Relaxed point defects in SiC (F-43m)

Each is one defect in a periodic cell, named by the atoms that it adds and removes. Nearby atoms may have rearranged, and its site needn't be the most stable one. Unless it was free, the lattice is the bulk crystal's, which may come from another functional.

One interstitial H atom (C16HSi16), relaxed in r2SCAN with the lattice free:
33
Lattice="4.3825 -4.342 -4.3825 4.3825 4.3825 4.342 4.3423 -4.3822 4.3822" pbc="T T T"
Si 6.539 -4.346 -2.219
Si 4.364 -2.164 -2.205
C 5.449 -5.435 -1.106
C 7.619 -3.266 -1.138
Si 6.552 -2.139 -0.049
Si 4.364 0.017 -0.024
Si 8.692 0.049 0.004
C 7.66 -5.465 1.037
C 5.419 -3.225 1.037
C 9.801 -7.627 1.071
C 9.835 -3.265 1.077
C 3.258 -1.084 1.071
C 7.619 -1.05 1.078
Si 6.87 -4.015 1.827
Si 8.746 -2.139 2.145
Si 4.31 2.15 2.145
Si 10.916 -4.345 2.157
Si 4.338 -2.178 2.177
Si 6.539 0.031 2.158
H 5.878 -5.003 2.815
C 9.803 -5.435 3.247
C 12.008 -3.245 3.238
C 5.449 -1.082 3.247
C 7.64 1.123 3.238
C 7.66 -3.225 3.277
C 5.291 3.131 3.405
Si 10.902 -2.164 4.332
Si 4.363 0.009 4.334
Si 8.721 0.017 4.332
Si 6.519 -2.178 4.358
Si 6.552 2.15 4.387
C 9.801 -3.259 5.439
C 7.626 -1.084 5.439

One Si vacancy (C39Si38), relaxed in r2SCAN:
77
Lattice="-6.5345 4.3563 6.5345 -6.5345 -6.5345 4.3563 6.5345 -6.5345 4.3563" pbc="T T T"
C -1.191 -1.205 1.206
Si 0.018 -2.189 2.189
Si -2.177 0.017 2.184
C -1.087 -3.278 3.279
C -3.271 -1.087 3.273
Si -4.358 -4.351 4.339
Si -2.185 -6.534 4.356
Si 2.185 -6.534 4.356
Si 0.002 -4.362 4.365
Si -2.174 -2.175 4.355
Si -4.36 0.001 4.359
C -5.344 3.151 5.33
C -3.269 -7.626 5.448
C 1.093 -7.624 5.439
C -1.093 -5.452 5.446
C 3.269 -5.443 5.448
C -3.264 -3.261 5.443
C -5.449 -1.089 5.445
C -1.085 -1.089 5.445
C -3.264 1.083 5.447
C 1.089 -3.269 5.45
C -5.344 -5.329 5.561
Si -2.177 -8.716 6.534
Si 2.183 -8.708 6.53
Si -4.359 -6.551 6.539
Si -0.002 -6.543 6.528
Si -2.183 -4.361 6.53
Si 2.177 -4.356 6.538
Si -6.552 -4.345 6.545
Si -4.36 -2.179 6.532
Si -0.001 -2.18 6.536
Si -6.534 0.001 6.536
Si -2.174 -0.003 6.536
Si -4.358 2.173 6.552
C -3.271 -9.797 7.626
C 1.093 -9.795 7.617
C -5.445 -7.627 7.63
C -1.089 -7.629 7.622
C 1.087 -5.457 7.612
C -7.627 -5.439 7.631
C -3.263 -5.448 7.628
C -5.447 -3.255 7.635
C -1.093 -3.273 7.617
C -7.623 -1.084 7.625
C -3.271 -1.091 7.618
C -5.442 1.082 7.63
Si -2.176 -10.887 8.73
Si -4.357 -8.713 8.719
Si 0.001 -8.714 8.711
Si -6.535 -6.533 8.712
Si -2.177 -6.541 8.712
Si -8.718 -4.352 8.718
Si -4.357 -4.356 8.709
Si -0.018 -4.367 8.702
Si -6.536 -2.17 8.719
Si -2.177 -2.195 8.707
Si -8.712 0.004 8.713
Si -4.351 -0.005 8.717
C -1.191 -0.973 9.685
C -1.09 -9.795 9.805
C -3.267 -7.624 9.802
C -1.09 -5.452 9.798
C -5.446 -5.444 9.797
C -7.627 -3.261 9.801
C -3.265 -3.27 9.799
C -9.804 -1.087 9.799
C -5.441 -1.088 9.808
Si -2.177 -8.706 10.892
Si -4.357 -6.534 10.885
Si -6.533 -4.35 10.882
Si -2.176 -4.36 10.874
C -3.263 -9.799 11.975
C -5.445 -7.62 11.973
C -3.271 -5.45 11.977
C -7.622 -5.434 11.968
Si -4.359 -8.696 13.065
Si -6.517 -6.524 13.058
